Relaxed surfaces of NaGa3O5 (C2/m)

Miller indices refer to the conventional cell with roughly a = 25.8 Å, b = 3.0 Å, c = 6.0 Å, beta = 124.8°. A slab's termination, or an adsorbate's site, needn't be the most stable one. Unless it was free, the lattice is the bulk crystal's, which may come from another functional.

A (100) slab (6 Ga, 2 Na and 10 O atoms), relaxed in r2SCAN:
18
Lattice="3.0145 0 0 0 5.943 0 0 0 23.6228" pbc="T T F"
O 0 2.336 7.392
Na 1.507 4.076 7.442
Ga 1.507 1.241 7.827
O 0 5.788 7.926
O 1.507 1.112 9.791
O 1.507 4.299 9.845
Ga 0 5.562 9.862
Ga 1.507 2.7 10.784
O 0 2.674 11.824
O 0 5.701 11.799
Ga 1.507 5.675 12.839
O 1.507 1.32 13.832
Ga 0 2.813 13.761
O 1.507 4.076 13.778
O 0 2.587 15.696
Ga 1.507 1.191 15.796
O 0 0.096 16.23
Na 1.507 4.299 16.181

A (20-1) slab (12 Ga, 4 Na and 20 O atoms), relaxed in r2SCAN:
36
Lattice="3.0145 0 0 1.5073 10.5827 0 0 0 26.7116" pbc="T T F"
Na 3.015 6.965 7.855
O 1.507 8.916 7.955
O 1.507 0.894 8.642
O 3.015 3.765 8.701
Ga 3.015 9.617 8.726
Ga 3.015 1.977 9.233
O 1.507 6.351 9.455
Ga 1.507 4.431 9.837
O 1.507 2.528 10.525
O 3.015 8.855 10.502
Ga 3.015 6.742 10.768
O 3.015 4.867 11.129
O 3.015 0.434 11.569
Ga 1.507 9.094 11.84
Ga 1.507 1.4 11.968
O 1.507 7.18 12.025
Na 1.507 4.496 12.817
O 3.015 9.319 13.142
O 1.507 2.25 13.569
Na 3.015 7.073 13.895
O 3.015 4.389 14.687
Ga 3.015 10.168 14.743
Ga 3.015 2.474 14.872
O 3.015 0.552 15.143
O 1.507 6.702 15.583
Ga 1.507 4.826 15.944
O 1.507 2.714 16.21
O 3.015 9.04 16.187
Ga 3.015 7.137 16.874
O 3.015 5.217 17.256
Ga 1.507 9.591 17.478
Ga 1.507 1.951 17.985
O 1.507 7.803 18.011
O 1.507 0.092 18.07
O 3.015 2.653 18.757
Na 1.507 4.603 18.857
